Crystal record: FrCsRb2Pt2H4 (Amm2)

FrCsRb2Pt2H4 was built from Fr2PtH2 (I4/mmm; itself a constructed crystal) by replacing 25% of the Fr by Cs in an ordered pattern, then replacing 66.7% of the Fr by Rb in an ordered pattern.

The geometry is from HSE06 (480 eV cutoff) under symmetry constraints. Values from r2SCAN, the machine-learned potential PET-MAD-S 1.6 and PBEsol follow a separate relaxation.

Computing times, on virtual CPUs of a shared AMD EPYC server
Method | k-points | One run
HSE06 | 4×4×4 | 2 min on 2 CPUs
PBEsol | 4×4×4 | 48 s on 1 CPU
r2SCAN | 4×4×4 | 78 s on 1 CPU
PET-MAD-S 1.6 | n/a | under 1 s on 1 CPU
One run is the wall time to compute the 10-atom cell from scratch, at fixed geometry with those k-points, plus any analysis of its bands, orbitals and charges, which differs between methods.

Spin-orbit coupling is left out of the properties listed below, though the crystal holds Pt.

Orthorhombic, Amm2 (No. 38), with a = 6.273 Å, b = 6.314 Å, c = 13.060 Å
H 2b (1/2, 0, 0.6151), 2a (0, 0, 0.1399), 2a (0, 0, 0.8845), 2b (1/2, 0, 0.3595)
Pt 2a (0, 0, 0.0116), 2b (1/2, 0, 0.4878)
Cs 2b (1/2, 0, 0.8615)
Rb 2a (0, 0, 0.3695), 2b (1/2, 0, 0.1290)
Fr 2a (0, 0, 0.6416)

Property | HSE06 | r2SCAN | PET-MAD-S 1.6 | PBEsol
Band gap (eV) | 2.11 | 1.64 | n/a | 1.28
Formation energy (eV/atom) | −0.330 | −0.360 | −0.350 | −0.262
Volume per atom (Å³) | 25.86 | 25.28 | 25.38 | 24.05
Bulk modulus (GPa) | n/a | n/a | 16 | 16
Harmonic-mean electron mass (m_e) | n/a | 0.464 | n/a | 0.413
Harmonic-mean hole mass (m_e) | n/a | n/a | n/a | 0.90

In HSE06 the gap is nearly direct in this ordered cell.

At 0 K, HSE06 finds no imaginary vibration at the zone centre, though PBEsol finds a vibration that is very soft or unstable. Its HSE06 energy of mixing from Fr3CsPt2H4 and CsRb3Pt2H4 in the Amm2 structure is +3 meV/atom.